Relaxed structures: Pm-3m KZnF3(100) on F-43m GaSb(100)

5 cells of KZnF3(100) on 4 of GaSb(100), with [02-1] along [01-1]; the film is strained by −4.2% and −4.2% in the plane and +3.8% along its normal. The learned potential PET-MAD placed the film on the substrate, for up to three pairs of terminations. DFT then relaxed up to 6 Å on each side of the interface, with the rest of the substrate held and the rest of the film rigid, and the same atoms of each slab alone.

The interface (75 F, 32 Ga, 25 K, 32 Sb and 25 Zn atoms), relaxed in r2SCAN+rVV10:
189
Lattice="0 8.6404 0 -8.6404 0 0 0 0 57.6" pbc="T T F"
Ga -8.632 -0.001 7.083
Ga -4.312 4.32 7.083
Sb -6.141 0 7.199
Sb -2.484 0.003 7.203
Sb -6.805 4.323 7.203
Sb -1.821 4.32 7.199
Ga -6.482 2.159 8.806
Ga -2.161 2.16 8.809
Ga -6.481 6.48 8.809
Ga -2.162 6.48 8.806
Sb -4.321 2.171 10.379
Sb 0 2.151 10.38
Sb -4.32 6.472 10.38
Sb -0.001 6.491 10.379
Ga -4.32 0 11.899
Ga 0 0 11.899
Ga -4.32 4.32 11.899
Ga 0 4.32 11.899
Sb -6.48 0 13.426
Sb -2.16 0 13.426
Sb -6.48 4.32 13.426
Sb -2.16 4.32 13.426
Ga -6.48 2.16 14.954
Ga -2.16 2.16 14.954
Ga -6.48 6.48 14.954
Ga -2.16 6.48 14.954
Sb -4.32 2.16 16.481
Sb 0 2.16 16.481
Sb -4.32 6.48 16.481
Sb 0 6.48 16.481
Ga -4.32 0 18.008
Ga 0 0 18.008
Ga -4.32 4.32 18.008
Ga 0 4.32 18.008
Sb -6.48 0 19.536
Sb -2.16 0 19.536
Sb -6.48 4.32 19.536
Sb -2.16 4.32 19.536
Ga -6.48 2.16 21.063
Ga -2.16 2.16 21.063
Ga -6.48 6.48 21.063
Ga -2.16 6.48 21.063
Sb -4.32 2.16 22.591
Sb 0 2.16 22.591
Sb -4.32 6.48 22.591
Sb 0 6.48 22.591
Ga -4.32 0 24.118
Ga 0 0 24.118
Ga -4.32 4.32 24.118
Ga 0 4.32 24.118
Sb -2.141 4.395 25.649
Sb -6.458 8.622 25.646
Sb -6.503 4.301 25.658
Sb -2.178 8.592 25.658
Ga -2.236 2.185 27.065
Ga -6.399 2.123 27.202
Ga -6.427 6.469 27.181
Ga -2.158 6.488 27.33
Sb -0.106 1.737 28.617
Sb -4.269 2.734 28.732
Sb -8.52 6.619 28.813
Sb -4.368 6.338 28.857
Ga -4.151 0.277 29.418
Ga -8.447 4.107 29.542
F -2.804 8.519 30.83
Zn -0.849 0.725 30.95
F -6.992 3.986 30.861
F -5.287 0.506 31.249
F -0.815 4.547 31.301
Zn -8.081 6.124 31.526
Zn -6.132 2.312 31.631
Zn -4.433 7.239 31.589
F -7.845 1.501 31.846
F -1.936 2.185 31.757
Zn -2.701 3.952 31.764
F -4.523 3.303 31.949
F -3.169 5.81 31.917
F -6.238 6.569 31.912
F -0.446 7.721 31.947
F -8.064 5.687 33.578
F -4.376 7.606 33.599
F -6.184 2.333 33.716
K -7.151 8.412 33.738
K -3.537 1.449 33.772
K -0.153 3.091 33.767
F -2.609 4.026 33.8
K -5.347 4.941 33.801
F -1.074 0.649 33.941
K -1.84 6.746 33.91
F -6.201 6.664 35.689
F -5.329 0.601 35.783
Zn -6.184 2.338 35.833
F -4.466 3.202 35.832
F -7.044 4.082 35.788
Zn -7.926 5.787 35.809
F -3.648 5.783 35.803
Zn -4.475 7.525 35.832
Zn -1.01 0.619 35.885
F -7.9 1.496 35.913
Zn -2.73 4.069 35.861
F -1.014 4.962 35.888
F -0.096 7.521 35.89
F -2.75 8.35 35.941
F -1.885 2.352 35.978
F -1.008 0.612 37.933
K -3.6 1.476 37.933
F -6.192 2.34 37.933
K -0.144 3.204 37.933
F -2.736 4.068 37.933
K -5.328 4.932 37.933
F -7.92 5.796 37.933
K -1.872 6.66 37.933
F -4.464 7.524 37.933
K -7.056 8.388 37.933
F -5.328 0.612 40.028
Zn -1.008 0.612 40.028
F -7.92 1.476 40.028
Zn -6.192 2.34 40.028
F -1.872 2.34 40.028
F -4.464 3.204 40.028
F -7.056 4.068 40.028
Zn -2.736 4.068 40.028
F -1.008 4.932 40.028
Zn -7.92 5.796 40.028
F -3.6 5.796 40.028
F -6.192 6.66 40.028
Zn -4.464 7.524 40.028
F -0.144 7.524 40.028
F -2.736 8.388 40.028
F -1.008 0.612 42.122
K -3.6 1.476 42.122
F -6.192 2.34 42.122
K -0.144 3.204 42.122
F -2.736 4.068 42.122
K -5.328 4.932 42.122
F -7.92 5.796 42.122
K -1.872 6.66 42.122
F -4.464 7.524 42.122
K -7.056 8.388 42.122
F -5.328 0.612 44.216
Zn -1.008 0.612 44.216
F -7.92 1.476 44.216
Zn -6.192 2.34 44.216
F -1.872 2.34 44.216
F -4.464 3.204 44.216
F -7.056 4.068 44.216
Zn -2.736 4.068 44.216
F -1.008 4.932 44.216
Zn -7.92 5.796 44.216
F -3.6 5.796 44.216
F -6.192 6.66 44.216
Zn -4.464 7.524 44.216
F -0.144 7.524 44.216
F -2.736 8.388 44.216
F -1.009 0.61 46.302
K -3.6 1.472 46.285
F -6.193 2.338 46.302
K -0.144 3.201 46.285
F -2.737 4.067 46.302
K -5.328 4.929 46.285
F -7.921 5.795 46.302
K -1.872 6.657 46.285
F -4.465 7.523 46.302
K -7.056 8.385 46.285
F -5.329 0.612 48.368
Zn -1.011 0.611 48.401
F -7.921 1.472 48.368
Zn -6.195 2.339 48.401
F -1.873 2.34 48.368
F -4.465 3.2 48.368
F -7.057 4.068 48.368
Zn -2.739 4.067 48.401
F -1.009 4.928 48.368
Zn -7.923 5.795 48.401
F -3.601 5.796 48.368
F -6.193 6.656 48.368
Zn -4.467 7.524 48.401
F -0.144 7.524 48.368
F -2.737 8.384 48.368
K -3.6 1.476 50.354
K -0.144 3.204 50.354
K -5.328 4.932 50.354
K -1.872 6.66 50.354
K -7.056 8.388 50.354
F -1.012 0.611 50.469
F -6.196 2.339 50.469
F -2.74 4.067 50.469
F -7.925 5.795 50.469
F -4.468 7.523 50.469

The strained slab of Pm-3m KZnF3(100) alone (75 F, 25 K and 25 Zn atoms), relaxed in r2SCAN+rVV10:
125
Lattice="0 8.6404 0 -8.6404 0 0 0 0 32" pbc="T T F"
F -5.324 0.608 6.587
F -7.915 1.472 6.59
F -1.868 2.337 6.587
F -4.459 3.2 6.59
F -7.053 4.065 6.587
F -1.003 4.928 6.59
F -3.596 5.793 6.587
F -6.187 6.656 6.59
F -0.14 7.521 6.587
F -2.731 8.384 6.59
Zn -1.004 0.609 6.684
Zn -6.188 2.337 6.684
Zn -2.732 4.065 6.684
Zn -7.916 5.793 6.684
Zn -4.46 7.521 6.684
F -1.003 0.606 8.717
K -3.593 1.471 8.651
F -6.188 2.334 8.717
K -0.137 3.199 8.651
F -2.731 4.062 8.717
K -5.321 4.927 8.651
F -7.916 5.791 8.717
K -1.865 6.655 8.651
F -4.459 7.519 8.717
K -7.05 8.383 8.651
F -5.323 0.607 10.791
Zn -1.003 0.607 10.802
F -7.914 1.469 10.79
Zn -6.188 2.335 10.802
F -1.867 2.335 10.791
F -4.458 3.197 10.79
F -7.051 4.063 10.791
Zn -2.731 4.064 10.802
F -1.002 4.925 10.79
Zn -7.916 5.792 10.802
F -3.595 5.791 10.791
F -6.186 6.653 10.79
Zn -4.459 7.52 10.802
F -0.139 7.519 10.791
F -2.73 8.381 10.79
F -1 0.606 12.878
K -3.592 1.47 12.878
F -6.184 2.335 12.878
K -0.136 3.199 12.878
F -2.728 4.063 12.878
K -5.321 4.927 12.878
F -7.913 5.791 12.878
K -1.864 6.655 12.878
F -4.456 7.519 12.878
K -7.049 8.383 12.878
F -5.321 0.606 14.972
Zn -1 0.606 14.972
F -7.913 1.47 14.972
Zn -6.184 2.335 14.972
F -1.864 2.335 14.972
F -4.456 3.199 14.972
F -7.049 4.063 14.972
Zn -2.728 4.063 14.972
F -1 4.927 14.972
Zn -7.913 5.791 14.972
F -3.592 5.791 14.972
F -6.184 6.655 14.972
Zn -4.456 7.519 14.972
F -0.136 7.519 14.972
F -2.728 8.383 14.972
F -1 0.606 17.067
K -3.592 1.47 17.067
F -6.184 2.335 17.067
K -0.136 3.199 17.067
F -2.728 4.063 17.067
K -5.321 4.927 17.067
F -7.913 5.791 17.067
K -1.864 6.655 17.067
F -4.456 7.519 17.067
K -7.049 8.383 17.067
F -5.321 0.606 19.161
Zn -1 0.606 19.161
F -7.913 1.47 19.161
Zn -6.184 2.335 19.161
F -1.864 2.335 19.161
F -4.456 3.199 19.161
F -7.049 4.063 19.161
Zn -2.728 4.063 19.161
F -1 4.927 19.161
Zn -7.913 5.791 19.161
F -3.592 5.791 19.161
F -6.184 6.655 19.161
Zn -4.456 7.519 19.161
F -0.136 7.519 19.161
F -2.728 8.383 19.161
F -1.002 0.605 21.247
K -3.593 1.467 21.229
F -6.186 2.333 21.247
K -0.137 3.195 21.229
F -2.73 4.061 21.247
K -5.321 4.923 21.229
F -7.914 5.789 21.247
K -1.865 6.652 21.229
F -4.458 7.518 21.247
K -7.049 8.38 21.229
F -5.321 0.607 23.312
Zn -1.004 0.606 23.346
F -7.914 1.466 23.313
Zn -6.188 2.334 23.346
F -1.865 2.335 23.312
F -4.457 3.194 23.313
F -7.049 4.063 23.312
Zn -2.732 4.062 23.346
F -1.001 4.922 23.313
Zn -7.916 5.79 23.346
F -3.593 5.791 23.312
F -6.185 6.651 23.313
Zn -4.46 7.518 23.346
F -0.137 7.519 23.312
F -2.729 8.379 23.313
K -3.593 1.47 25.299
K -0.137 3.198 25.299
K -5.321 4.926 25.299
K -1.865 6.655 25.299
K -7.049 8.383 25.299
F -1.005 0.606 25.413
F -6.189 2.334 25.413
F -2.733 4.062 25.413
F -7.917 5.79 25.413
F -4.461 7.518 25.413

The interface (75 F, 32 Ga, 25 K, 32 Sb and 25 Zn atoms), relaxed in r2SCAN+rVV10:
189
Lattice="0 8.6404 0 -8.6404 0 0 0 0 57.6" pbc="T T F"
Ga -8.632 -0.001 6.794
Ga -4.312 4.32 6.794
Sb -6.141 0 6.909
Sb -2.484 0.003 6.913
Sb -6.805 4.323 6.913
Sb -1.821 4.32 6.909
Ga -6.482 2.159 8.516
Ga -2.161 2.16 8.519
Ga -6.481 6.48 8.519
Ga -2.162 6.48 8.516
Sb -4.321 2.171 10.09
Sb 0 2.151 10.091
Sb -4.32 6.472 10.091
Sb -0.001 6.491 10.09
Ga -4.32 0 11.609
Ga 0 0 11.609
Ga -4.32 4.32 11.609
Ga 0 4.32 11.609
Sb -6.48 0 13.137
Sb -2.16 0 13.137
Sb -6.48 4.32 13.137
Sb -2.16 4.32 13.137
Ga -6.48 2.16 14.664
Ga -2.16 2.16 14.664
Ga -6.48 6.48 14.664
Ga -2.16 6.48 14.664
Sb -4.32 2.16 16.192
Sb 0 2.16 16.192
Sb -4.32 6.48 16.192
Sb 0 6.48 16.192
Ga -4.32 0 17.719
Ga 0 0 17.719
Ga -4.32 4.32 17.719
Ga 0 4.32 17.719
Sb -6.48 0 19.246
Sb -2.16 0 19.246
Sb -6.48 4.32 19.246
Sb -2.16 4.32 19.246
Ga -6.48 2.16 20.774
Ga -2.16 2.16 20.774
Ga -6.48 6.48 20.774
Ga -2.16 6.48 20.774
Sb -4.32 2.16 22.301
Sb 0 2.16 22.301
Sb -4.32 6.48 22.301
Sb 0 6.48 22.301
Ga -4.32 0 23.829
Ga 0 0 23.829
Ga -4.32 4.32 23.829
Ga 0 4.32 23.829
Sb -2.171 0.015 25.366
Sb -6.497 4.315 25.352
Sb -2.145 4.324 25.351
Sb -6.471 8.635 25.367
Ga -6.511 2.171 26.912
Ga -2.104 2.19 26.924
Ga -6.538 6.455 26.914
Ga -2.137 6.473 26.9
Sb -8.625 1.823 28.55
Sb -4.319 2.529 28.527
Sb -4.325 6.107 28.516
Sb -0.02 6.844 28.526
Ga -4.314 8.638 28.477
Ga -0.023 4.34 29.242
F -0.061 4.369 31.168
K -2.716 5.336 31.948
F -6.916 0.958 32.018
K -0.95 1.768 32
F -3.506 2.694 32.033
K -6.03 3.528 31.951
F -5.244 6.185 32.026
K -7.806 7.104 31.985
F -1.84 7.913 32.012
K -4.377 0.119 32.077
F -7.869 2.738 33.904
F -1.754 3.613 33.934
F -7.003 5.257 33.91
F -0.884 6.129 33.881
Zn -6.971 0.994 34.022
Zn -3.496 2.712 34.032
Zn -5.259 6.157 34.025
Zn -1.784 7.873 34.018
F -0.058 0.112 34.113
F -4.381 4.434 34.125
F -2.635 0.982 34.163
F -5.246 1.859 34.151
Zn -0.056 4.436 34.213
F -3.508 7.006 34.151
F -6.12 7.885 34.164
K -4.377 0.113 36.146
F -7 1.029 36.145
F -3.467 2.733 36.15
F -5.291 6.135 36.148
F -1.754 7.837 36.142
K -0.938 1.798 36.162
K -6.062 3.555 36.161
F -0.056 4.44 36.171
K -2.695 5.313 36.161
K -7.817 7.072 36.163
F -0.058 0.114 38.236
Zn -6.97 0.979 38.236
F -2.65 0.979 38.236
F -5.242 1.843 38.236
F -7.834 2.707 38.236
Zn -3.514 2.707 38.236
F -1.786 3.571 38.236
F -4.378 4.435 38.236
Zn -0.058 4.435 38.236
F -6.97 5.299 38.236
Zn -5.242 6.163 38.236
F -0.922 6.163 38.236
F -3.514 7.027 38.236
F -6.106 7.891 38.236
Zn -1.786 7.891 38.236
K -4.378 0.114 40.33
F -6.97 0.979 40.33
K -0.922 1.843 40.33
F -3.514 2.707 40.33
K -6.106 3.571 40.33
F -0.058 4.435 40.33
K -2.65 5.299 40.33
F -5.242 6.163 40.33
K -7.834 7.027 40.33
F -1.786 7.891 40.33
F -0.058 0.114 42.425
Zn -6.97 0.979 42.425
F -2.65 0.979 42.425
F -5.242 1.843 42.425
F -7.834 2.707 42.425
Zn -3.514 2.707 42.425
F -1.786 3.571 42.425
F -4.378 4.435 42.425
Zn -0.058 4.435 42.425
F -6.97 5.299 42.425
Zn -5.242 6.163 42.425
F -0.922 6.163 42.425
F -3.514 7.027 42.425
F -6.106 7.891 42.425
Zn -1.786 7.891 42.425
K -4.378 0.114 44.519
F -6.97 0.979 44.519
K -0.922 1.843 44.519
F -3.514 2.707 44.519
K -6.106 3.571 44.519
F -0.058 4.435 44.519
K -2.65 5.299 44.519
F -5.242 6.163 44.519
K -7.834 7.027 44.519
F -1.786 7.891 44.519
F -0.059 0.113 46.608
Zn -6.973 0.979 46.596
F -2.652 0.979 46.606
F -5.243 1.841 46.608
F -7.836 2.707 46.606
Zn -3.517 2.708 46.596
F -1.787 3.569 46.608
F -4.38 4.435 46.606
Zn -0.06 4.436 46.596
F -6.971 5.297 46.608
Zn -5.245 6.164 46.596
F -0.924 6.163 46.606
F -3.515 7.025 46.608
F -6.108 7.891 46.606
Zn -1.788 7.892 46.596
K -4.38 0.115 48.744
F -6.973 0.978 48.682
K -0.923 1.843 48.744
F -3.516 2.706 48.682
K -6.108 3.571 48.744
F -0.06 4.434 48.682
K -2.651 5.299 48.744
F -5.245 6.162 48.682
K -7.836 7.027 48.744
F -1.788 7.891 48.682
Zn -6.974 0.98 50.714
Zn -3.518 2.708 50.714
Zn -0.061 4.436 50.714
Zn -5.246 6.164 50.714
Zn -1.79 7.893 50.714
F -0.061 0.115 50.809
F -2.654 0.98 50.81
F -5.245 1.843 50.809
F -7.838 2.708 50.81
F -1.789 3.571 50.809
F -4.382 4.436 50.81
F -6.973 5.299 50.809
F -0.926 6.164 50.81
F -3.517 7.027 50.809
F -6.11 7.892 50.81

The strained slab of Pm-3m KZnF3(100) alone (75 F, 25 K and 25 Zn atoms), relaxed in r2SCAN+rVV10:
125
Lattice="0 8.6404 0 -8.6404 0 0 0 0 32" pbc="T T F"
F -6.974 0.982 6.592
F -3.518 2.711 6.593
F -0.061 4.438 6.593
F -5.245 6.166 6.592
F -1.79 7.894 6.592
K -4.381 0.119 6.712
K -0.925 1.847 6.712
K -6.108 3.574 6.713
K -2.652 5.302 6.712
K -7.838 7.03 6.712
F -0.061 0.118 8.695
Zn -6.973 0.982 8.65
F -2.653 0.982 8.695
F -5.245 1.845 8.695
F -7.837 2.711 8.695
Zn -3.517 2.71 8.651
F -1.789 3.573 8.696
F -4.381 4.438 8.697
Zn -0.061 4.438 8.651
F -6.973 5.302 8.696
Zn -5.245 6.166 8.65
F -0.926 6.166 8.695
F -3.518 7.031 8.697
F -6.11 7.894 8.695
Zn -1.789 7.894 8.651
K -4.381 0.117 10.774
F -6.973 0.982 10.755
K -0.924 1.846 10.775
F -3.517 2.71 10.755
K -6.108 3.574 10.774
F -0.061 4.439 10.755
K -2.652 5.303 10.775
F -5.245 6.167 10.755
K -7.836 7.03 10.775
F -1.788 7.894 10.755
F -0.06 0.118 12.84
Zn -6.973 0.982 12.84
F -2.652 0.982 12.84
F -5.245 1.846 12.84
F -7.837 2.711 12.84
Zn -3.516 2.711 12.84
F -1.788 3.575 12.84
F -4.38 4.439 12.84
Zn -0.06 4.439 12.84
F -6.973 5.303 12.84
Zn -5.245 6.167 12.84
F -0.924 6.167 12.84
F -3.516 7.031 12.84
F -6.109 7.895 12.84
Zn -1.788 7.895 12.84
K -4.38 0.118 14.934
F -6.973 0.982 14.934
K -0.924 1.846 14.934
F -3.516 2.711 14.934
K -6.109 3.575 14.934
F -0.06 4.439 14.934
K -2.652 5.303 14.934
F -5.245 6.167 14.934
K -7.837 7.031 14.934
F -1.788 7.895 14.934
F -0.06 0.118 17.028
Zn -6.973 0.982 17.028
F -2.652 0.982 17.028
F -5.245 1.846 17.028
F -7.837 2.711 17.028
Zn -3.516 2.711 17.028
F -1.788 3.575 17.028
F -4.38 4.439 17.028
Zn -0.06 4.439 17.028
F -6.973 5.303 17.028
Zn -5.245 6.167 17.028
F -0.924 6.167 17.028
F -3.516 7.031 17.028
F -6.109 7.895 17.028
Zn -1.788 7.895 17.028
K -4.38 0.118 19.123
F -6.973 0.982 19.123
K -0.924 1.846 19.123
F -3.516 2.711 19.123
K -6.109 3.575 19.123
F -0.06 4.439 19.123
K -2.652 5.303 19.123
F -5.245 6.167 19.123
K -7.837 7.031 19.123
F -1.788 7.895 19.123
F -0.061 0.117 21.211
Zn -6.975 0.983 21.2
F -2.655 0.983 21.21
F -5.246 1.845 21.211
F -7.839 2.711 21.21
Zn -3.519 2.711 21.2
F -1.79 3.573 21.211
F -4.383 4.439 21.21
Zn -0.063 4.439 21.2
F -6.974 5.301 21.211
Zn -5.247 6.168 21.2
F -0.926 6.167 21.21
F -3.518 7.029 21.211
F -6.111 7.895 21.21
Zn -1.791 7.896 21.2
K -4.382 0.118 23.347
F -6.975 0.982 23.285
K -0.926 1.847 23.347
F -3.519 2.71 23.285
K -6.11 3.575 23.347
F -0.063 4.438 23.285
K -2.654 5.303 23.347
F -5.247 6.166 23.285
K -7.838 7.031 23.347
F -1.791 7.894 23.285
Zn -6.976 0.984 25.318
Zn -3.52 2.712 25.318
Zn -0.064 4.44 25.318
Zn -5.248 6.168 25.318
Zn -1.792 7.896 25.318
F -0.063 0.119 25.413
F -2.656 0.984 25.413
F -5.247 1.847 25.413
F -7.841 2.712 25.413
F -1.791 3.575 25.413
F -4.385 4.44 25.413
F -6.975 5.303 25.413
F -0.928 6.168 25.413
F -3.519 7.031 25.413
F -6.113 7.896 25.413

The interface (75 F, 32 Ga, 25 K, 32 Sb and 25 Zn atoms), relaxed in r2SCAN+rVV10:
189
Lattice="0 8.6404 0 -8.6404 0 0 0 0 60.48" pbc="T T F"
Sb -2.249 0.001 6.912
Sb -6.569 4.321 6.912
Ga -2.153 1.584 8.899
Ga -6.476 2.728 8.896
Ga -6.473 5.904 8.899
Ga -2.156 7.048 8.896
Sb -8.637 2.159 10.32
Sb -4.316 2.17 10.316
Sb -8.636 6.491 10.316
Sb -4.317 6.479 10.32
Ga -8.618 0.004 11.872
Ga -4.343 0.006 11.861
Ga -4.298 4.324 11.872
Ga -0.023 4.326 11.861
Sb -6.48 0 13.401
Sb -2.16 0 13.401
Sb -6.48 4.32 13.401
Sb -2.16 4.32 13.401
Ga -6.48 2.16 14.928
Ga -2.16 2.16 14.928
Ga -6.48 6.48 14.928
Ga -2.16 6.48 14.928
Sb -4.32 2.16 16.455
Sb 0 2.16 16.455
Sb -4.32 6.48 16.455
Sb 0 6.48 16.455
Ga -4.32 0 17.983
Ga 0 0 17.983
Ga -4.32 4.32 17.983
Ga 0 4.32 17.983
Sb -6.48 0 19.51
Sb -2.16 0 19.51
Sb -6.48 4.32 19.51
Sb -2.16 4.32 19.51
Ga -6.48 2.16 21.038
Ga -2.16 2.16 21.038
Ga -6.48 6.48 21.038
Ga -2.16 6.48 21.038
Sb -4.32 2.16 22.565
Sb 0 2.16 22.565
Sb -4.32 6.48 22.565
Sb 0 6.48 22.565
Ga -4.32 0 24.093
Ga 0 0 24.093
Ga -4.32 4.32 24.093
Ga 0 4.32 24.093
Sb -6.48 0 25.62
Sb -2.16 0 25.62
Sb -6.48 4.32 25.62
Sb -2.16 4.32 25.62
Ga -6.492 6.473 27.144
Ga -2.156 2.144 27.153
Ga -6.484 2.181 27.189
Ga -2.16 6.491 27.17
Sb -4.294 2.145 28.733
Sb -0.027 2.135 28.747
Sb -8.629 6.449 28.713
Sb -4.344 6.469 28.691
Ga -3.753 4.327 30.151
Ga -0.602 4.306 30.181
Ga -8.026 8.591 30.157
Ga -4.914 8.609 30.15
Sb -2.194 4.976 32.064
Sb -6.461 8.408 32.163
F -0.074 6.757 34.479
F -2.674 7.612 34.528
F -4.397 2.453 34.614
F -7.017 3.332 34.557
Zn -6.14 1.611 34.686
F -1.781 1.56 34.658
Zn -2.655 3.288 34.692
F -6.11 5.93 34.721
F -3.534 5.039 34.813
Zn -7.835 5.06 34.798
Zn -4.381 6.776 34.834
Zn -0.955 8.458 34.793
F -7.859 0.683 34.861
F -0.931 4.194 34.877
F -5.235 8.512 34.879
K -3.541 0.746 36.778
F -6.118 1.665 36.791
K -0.083 2.439 36.772
F -2.692 3.261 36.797
K -5.241 4.17 36.77
F -7.814 5.078 36.821
K -1.809 5.856 36.817
K -6.97 7.658 36.813
F -0.993 8.411 36.81
F -4.351 6.775 36.852
F -7.852 0.713 38.855
Zn -6.125 1.59 38.883
F -1.788 1.581 38.883
F -4.392 2.441 38.918
F -6.995 3.31 38.91
Zn -2.665 3.303 38.888
F -0.937 4.176 38.869
Zn -7.846 5.039 38.912
F -3.524 5.034 38.895
F -6.116 5.901 38.905
Zn -4.391 6.768 38.922
F -0.072 6.764 38.91
F -2.669 7.637 38.937
F -5.269 8.498 38.878
Zn -0.94 8.488 38.91
K -3.53 0.717 40.981
F -6.122 1.581 40.981
K -0.073 2.446 40.981
F -2.665 3.309 40.981
K -5.258 4.174 40.981
F -7.85 5.038 40.981
K -1.801 5.902 40.981
F -4.394 6.766 40.981
K -6.986 7.63 40.981
F -0.937 8.494 40.981
F -7.85 0.717 43.076
Zn -6.122 1.581 43.076
F -1.801 1.581 43.076
F -4.394 2.446 43.076
F -6.986 3.309 43.076
Zn -2.665 3.309 43.076
F -0.937 4.174 43.076
Zn -7.85 5.038 43.076
F -3.53 5.038 43.076
F -6.122 5.902 43.076
Zn -4.394 6.766 43.076
F -0.073 6.766 43.076
F -2.665 7.63 43.076
F -5.258 8.494 43.076
Zn -0.937 8.494 43.076
K -3.53 0.717 45.17
F -6.122 1.581 45.17
K -0.073 2.446 45.17
F -2.665 3.309 45.17
K -5.258 4.174 45.17
F -7.85 5.038 45.17
K -1.801 5.902 45.17
F -4.394 6.766 45.17
K -6.986 7.63 45.17
F -0.937 8.494 45.17
F -7.85 0.717 47.264
Zn -6.122 1.581 47.264
F -1.801 1.581 47.264
F -4.394 2.446 47.264
F -6.986 3.309 47.264
Zn -2.665 3.309 47.264
F -0.937 4.174 47.264
Zn -7.85 5.038 47.264
F -3.53 5.038 47.264
F -6.122 5.902 47.264
Zn -4.394 6.766 47.264
F -0.073 6.766 47.264
F -2.665 7.63 47.264
F -5.258 8.494 47.264
Zn -0.937 8.494 47.264
K -3.53 0.714 49.333
K -0.074 2.442 49.333
K -5.258 4.17 49.333
K -1.802 5.898 49.333
K -6.986 7.627 49.333
F -6.123 1.58 49.35
F -2.667 3.308 49.35
F -7.851 5.036 49.35
F -4.395 6.764 49.35
F -0.939 8.492 49.35
F -7.851 0.713 51.416
Zn -6.125 1.581 51.449
F -1.802 1.582 51.416
F -4.394 2.441 51.416
F -6.987 3.31 51.416
Zn -2.669 3.309 51.449
F -0.938 4.169 51.416
Zn -7.853 5.037 51.449
F -3.53 5.038 51.416
F -6.123 5.897 51.416
Zn -4.397 6.765 51.449
F -0.074 6.766 51.416
F -2.666 7.625 51.416
F -5.258 8.494 51.416
Zn -0.941 8.493 51.449
K -3.53 0.717 53.403
K -0.074 2.445 53.403
K -5.258 4.173 53.403
K -1.802 5.902 53.403
K -6.986 7.63 53.403
F -6.126 1.581 53.517
F -2.67 3.309 53.517
F -7.854 5.037 53.517
F -4.398 6.765 53.517
F -0.942 8.493 53.517
